Relaxed structures from a DFT study of NbSi2 (P6422)

They can include metastable forms and reference structures, such as a clean host or a free molecule. Learned potentials proposed many of the starting structures, and made any amorphous part.

A crystal (NbSi2), relaxed in rev-vdW-DF2:
{"group": "P6_422", "cell": {"a": 4.81, "c": 6.607}, "sites": [["Nb", "3c", 0, 0.5, "1/3"], ["Si", "6i", 0.1595, 0.319, 0]]}

A crystal (NbSi2), relaxed in r2SCAN+rVV10:
{"group": "P6_422", "cell": {"a": 4.786, "c": 6.574}, "sites": [["Nb", "3c", 0, 0.5, "1/3"], ["Si", "6i", 0.1585, 0.3171, 0]]}

A crystal (NbSi2), relaxed in optB88-vdW:
{"group": "P6_422", "cell": {"a": 4.838, "c": 6.623}, "sites": [["Nb", "3c", 0, 0.5, "1/3"], ["Si", "6i", 0.1593, 0.3186, 0]]}

A crystal (NbSi2), relaxed in RPBE:
{"group": "P6_422", "cell": {"a": 4.835, "c": 6.642}, "sites": [["Nb", "3c", 0, 0.5, "1/3"], ["Si", "6i", 0.1591, 0.3183, 0]]}
